Relaxed structures: MnB

In MnB, one Mn atom in 12 was replaced by Ti, Co or Cu. All runs used one cell of 24 atoms, in which the atoms and the lattice relaxed.

MnB (Cmcm), spin-polarized, relaxed in r2SCAN+rVV10:
{"group": "Cmcm", "cell": {"a": 2.965, "b": 7.608, "c": 2.941}, "sites": [["B", "4c", 0, 0.4314, 0.75], ["Mn", "4c", 0, 0.1442, 0.75]]}

MnB (Cmcm), spin-polarized, relaxed in HISS (doubtful):
{"group": "Cmcm", "cell": {"a": 3.197, "b": 7.985, "c": 2.971}, "sites": [["B", "4c", 0, 0.4395, 0.75], ["Mn", "4c", 0, 0.1437, 0.75]]}

Ti substituting for Mn in MnB (Cmcm), 1 in 12, spin-polarized, relaxed in r2SCAN:
{"group": "Imm2", "cell": {"a": 5.892, "b": 8.97, "c": 7.716}, "sites": [["B", "2a", 0, 0, 0.1916], ["B", "2b", 0, 0.5, 0.678], ["B", "4c", 0.2477, 0, 0.0534], ["B", "4d", 0, 0.1693, 0.6961], ["B", "4d", 0, 0.3308, 0.1956], ["B", "8e", 0.2457, 0.172, 0.562], ["Mn", "2a", 0, 0, 0.4841], ["Mn", "4c", 0.2477, 0, 0.7691], ["Mn", "4d", 0, 0.1678, 0.9793], ["Mn", "4d", 0, 0.334, 0.4778], ["Mn", "8e", 0.2479, 0.163, 0.2701], ["Ti", "2b", 0, 0.5, 0.9752]]}

Ti substituting for Mn in MnB (Cmcm), 1 in 12, spin-polarized, relaxed in PBEsol:
{"group": "Imm2", "cell": {"a": 5.869, "b": 8.79, "c": 7.6}, "sites": [["B", "2a", 0, 0, 0.5732], ["B", "2b", 0, 0.5, 0.0572], ["B", "4c", 0.2472, 0.5, 0.1984], ["B", "4d", 0, 0.1704, 0.0514], ["B", "4d", 0, 0.3317, 0.5519], ["B", "8e", 0.245, 0.3285, 0.6892], ["Mn", "2b", 0, 0.5, 0.7641], ["Mn", "4c", 0.25, 0.5, 0.4834], ["Mn", "4d", 0, 0.1676, 0.7695], ["Mn", "4d", 0, 0.3303, 0.2666], ["Mn", "8e", 0.2483, 0.163, 0.4825], ["Ti", "2a", 0, 0, 0.2763]]}

Ti substituting for Mn in MnB (Cmcm), 1 in 12, spin-polarized, relaxed in r2SCAN+rVV10:
{"group": "Imm2", "cell": {"a": 5.883, "b": 8.948, "c": 7.698}, "sites": [["B", "2a", 0, 0, 0.5718], ["B", "2b", 0, 0.5, 0.058], ["B", "4c", 0.2476, 0.5, 0.1968], ["B", "4d", 0, 0.1692, 0.0541], ["B", "4d", 0, 0.3307, 0.5536], ["B", "8e", 0.2456, 0.328, 0.6884], ["Mn", "2b", 0, 0.5, 0.7659], ["Mn", "4c", 0.2477, 0.5, 0.4808], ["Mn", "4d", 0, 0.166, 0.7722], ["Mn", "4d", 0, 0.3321, 0.2706], ["Mn", "8e", 0.248, 0.3369, 0.9798], ["Ti", "2a", 0, 0, 0.2749]]}

Ti substituting for Mn in MnB (Cmcm), 1 in 12, spin-polarized, relaxed in HSE06 (doubtful):
{"group": "Imm2", "cell": {"a": 5.924, "b": 9.477, "c": 7.999}, "sites": [["B", "2a", 0, 0, 0.1879], ["B", "2b", 0, 0.5, 0.6847], ["B", "4c", 0.2497, 0.5, 0.5607], ["B", "4d", 0, 0.1691, 0.6899], ["B", "4d", 0, 0.3323, 0.1847], ["B", "8e", 0.2489, 0.1676, 0.5648], ["Mn", "2a", 0, 0, 0.481], ["Mn", "4c", 0.2457, 0, 0.7703], ["Mn", "4d", 0, 0.166, 0.9797], ["Mn", "4d", 0, 0.3336, 0.4797], ["Mn", "8e", 0.2482, 0.1658, 0.2689], ["Ti", "2b", 0, 0.5, 0.9817]]}

Co substituting for Mn in MnB (Cmcm), 1 in 12, spin-polarized, relaxed in r2SCAN:
{"group": "Imm2", "cell": {"a": 5.876, "b": 8.929, "c": 7.633}, "sites": [["B", "2a", 0, 0, 0.1934], ["B", "2b", 0, 0.5, 0.6907], ["B", "4c", 0.2492, 0, 0.0563], ["B", "4d", 0, 0.1661, 0.6932], ["B", "4d", 0, 0.3344, 0.1929], ["B", "8e", 0.2494, 0.1668, 0.5577], ["Co", "2b", 0, 0.5, 0.9773], ["Mn", "2a", 0, 0, 0.4812], ["Mn", "4c", 0.25, 0.5, 0.2692], ["Mn", "4d", 0, 0.1683, 0.9799], ["Mn", "4d", 0, 0.3328, 0.4805], ["Mn", "8e", 0.2499, 0.3336, 0.7707]]}

Co substituting for Mn in MnB (Cmcm), 1 in 12, spin-polarized, relaxed in PBEsol:
{"group": "Imm2", "cell": {"a": 5.882, "b": 8.697, "c": 7.51}, "sites": [["B", "2a", 0, 0, 0.1953], ["B", "2b", 0, 0.5, 0.6966], ["B", "4c", 0.2493, 0.5, 0.5572], ["B", "4d", 0, 0.1665, 0.6935], ["B", "4d", 0, 0.3342, 0.1946], ["B", "8e", 0.2495, 0.1664, 0.555], ["Co", "2b", 0, 0.5, 0.9835], ["Mn", "2a", 0, 0, 0.4817], ["Mn", "4c", 0.2495, 0.5, 0.2673], ["Mn", "4d", 0, 0.1665, 0.9824], ["Mn", "4d", 0, 0.3341, 0.4837], ["Mn", "8e", 0.2486, 0.1689, 0.2664]]}

Co substituting for Mn in MnB (Cmcm), 1 in 12, spin-polarized, relaxed in r2SCAN+rVV10:
{"group": "Imm2", "cell": {"a": 5.868, "b": 8.906, "c": 7.614}, "sites": [["B", "2a", 0, 0, 0.1937], ["B", "2b", 0, 0.5, 0.6911], ["B", "4c", 0.2492, 0, 0.0561], ["B", "4d", 0, 0.1661, 0.6934], ["B", "4d", 0, 0.3344, 0.1932], ["B", "8e", 0.2495, 0.1668, 0.5574], ["Co", "2b", 0, 0.5, 0.9773], ["Mn", "2a", 0, 0, 0.4812], ["Mn", "4c", 0.2499, 0.5, 0.2692], ["Mn", "4d", 0, 0.1683, 0.9799], ["Mn", "4d", 0, 0.3328, 0.4806], ["Mn", "8e", 0.2498, 0.3335, 0.7705]]}

Co substituting for Mn in MnB (Cmcm), 1 in 12, spin-polarized, relaxed in HSE06 (doubtful):
{"group": "Imm2", "cell": {"a": 5.906, "b": 9.193, "c": 7.854}, "sites": [["B", "2a", 0, 0, 0.1904], ["B", "2b", 0, 0.5, 0.6826], ["B", "4c", 0.2491, 0, 0.0591], ["B", "4d", 0, 0.1656, 0.6909], ["B", "4d", 0, 0.3349, 0.1878], ["B", "8e", 0.2496, 0.1653, 0.5612], ["Co", "2b", 0, 0.5, 0.9741], ["Mn", "2a", 0, 0, 0.4799], ["Mn", "4c", 0.2473, 0.5, 0.2705], ["Mn", "4d", 0, 0.1661, 0.9805], ["Mn", "4d", 0, 0.3316, 0.4796], ["Mn", "8e", 0.2473, 0.3348, 0.773]]}

Co substituting for Mn in MnB (Cmcm), 1 in 12, spin-polarized, relaxed in HISS (doubtful):
{"group": "Imm2", "cell": {"a": 5.947, "b": 9.517, "c": 7.956}, "sites": [["B", "2a", 0, 0, 0.1831], ["B", "2b", 0, 0.5, 0.6791], ["B", "4c", 0.2484, 0, 0.0636], ["B", "4d", 0, 0.1662, 0.6886], ["B", "4d", 0, 0.3355, 0.1814], ["B", "8e", 0.249, 0.1662, 0.5646], ["Co", "2b", 0, 0.5, 0.9767], ["Mn", "2a", 0, 0, 0.4836], ["Mn", "4c", 0.2436, 0.5, 0.2683], ["Mn", "4d", 0, 0.1662, 0.9822], ["Mn", "4d", 0, 0.3317, 0.4812], ["Mn", "8e", 0.2462, 0.3349, 0.7721]]}

Cu substituting for Mn in MnB (Cmcm), 1 in 12, spin-polarized, relaxed in r2SCAN:
{"group": "Imm2", "cell": {"a": 5.89, "b": 8.977, "c": 7.621}, "sites": [["B", "2a", 0, 0, 0.1955], ["B", "2b", 0, 0.5, 0.6854], ["B", "4c", 0.2493, 0, 0.0557], ["B", "4d", 0, 0.167, 0.6943], ["B", "4d", 0, 0.3327, 0.1951], ["B", "8e", 0.247, 0.1702, 0.5587], ["Cu", "2b", 0, 0.5, 0.975], ["Mn", "2a", 0, 0, 0.4828], ["Mn", "4c", 0.2493, 0.5, 0.267], ["Mn", "4d", 0, 0.1661, 0.98], ["Mn", "4d", 0, 0.3342, 0.4807], ["Mn", "8e", 0.2486, 0.1667, 0.2702]]}

Cu substituting for Mn in MnB (Cmcm), 1 in 12, spin-polarized, relaxed in PBEsol:
{"group": "Imm2", "cell": {"a": 5.883, "b": 8.762, "c": 7.511}, "sites": [["B", "2a", 0, 0, 0.1968], ["B", "2b", 0, 0.5, 0.688], ["B", "4c", 0.2498, 0.5, 0.5567], ["B", "4d", 0, 0.1666, 0.6952], ["B", "4d", 0, 0.3303, 0.197], ["B", "8e", 0.2473, 0.1698, 0.5566], ["Cu", "2b", 0, 0.5, 0.9748], ["Mn", "2a", 0, 0, 0.4834], ["Mn", "4c", 0.2467, 0.5, 0.2654], ["Mn", "4d", 0, 0.1648, 0.9832], ["Mn", "4d", 0, 0.3335, 0.4833], ["Mn", "8e", 0.25, 0.1681, 0.2672]]}

Cu substituting for Mn in MnB (Cmcm), 1 in 12, spin-polarized, relaxed in r2SCAN+rVV10:
{"group": "Imm2", "cell": {"a": 5.883, "b": 8.95, "c": 7.601}, "sites": [["B", "2a", 0, 0, 0.5643], ["B", "2b", 0, 0.5, 0.0543], ["B", "4c", 0.2493, 0.5, 0.1945], ["B", "4d", 0, 0.1672, 0.0546], ["B", "4d", 0, 0.333, 0.5554], ["B", "8e", 0.247, 0.3299, 0.6916], ["Cu", "2a", 0, 0, 0.2752], ["Mn", "2b", 0, 0.5, 0.7672], ["Mn", "4c", 0.2494, 0, 0.983], ["Mn", "4d", 0, 0.1658, 0.7692], ["Mn", "4d", 0, 0.3337, 0.2699], ["Mn", "8e", 0.2487, 0.3332, 0.9799]]}

Cu substituting for Mn in MnB (Cmcm), 1 in 12, spin-polarized, relaxed in HSE06 (doubtful):
{"group": "Imm2", "cell": {"a": 5.913, "b": 9.299, "c": 7.852}, "sites": [["B", "2a", 0, 0, 0.194], ["B", "2b", 0, 0.5, 0.682], ["B", "4c", 0.2496, 0, 0.06], ["B", "4d", 0, 0.1683, 0.6918], ["B", "4d", 0, 0.3321, 0.1881], ["B", "8e", 0.2472, 0.1685, 0.5634], ["Cu", "2b", 0, 0.5, 0.9738], ["Mn", "2a", 0, 0, 0.4807], ["Mn", "4c", 0.248, 0.5, 0.2679], ["Mn", "4d", 0, 0.1646, 0.9801], ["Mn", "4d", 0, 0.3328, 0.4784], ["Mn", "8e", 0.249, 0.1657, 0.2708]]}

Cu substituting for Mn in MnB (Cmcm), 1 in 12, spin-polarized, relaxed in HISS (doubtful):
{"group": "Imm2", "cell": {"a": 6.069, "b": 10.205, "c": 8.039}, "sites": [["B", "2a", 0, 0, 0.175], ["B", "2b", 0, 0.5, 0.6728], ["B", "4c", 0.2494, 0, 0.0735], ["B", "4d", 0, 0.1682, 0.6795], ["B", "4d", 0, 0.3348, 0.172], ["B", "8e", 0.2474, 0.1694, 0.5761], ["Cu", "2b", 0, 0.5, 0.9718], ["Mn", "2a", 0, 0, 0.4817], ["Mn", "4c", 0.2451, 0.5, 0.2658], ["Mn", "4d", 0, 0.1656, 0.9816], ["Mn", "4d", 0, 0.3308, 0.4787], ["Mn", "8e", 0.2467, 0.3363, 0.773]]}
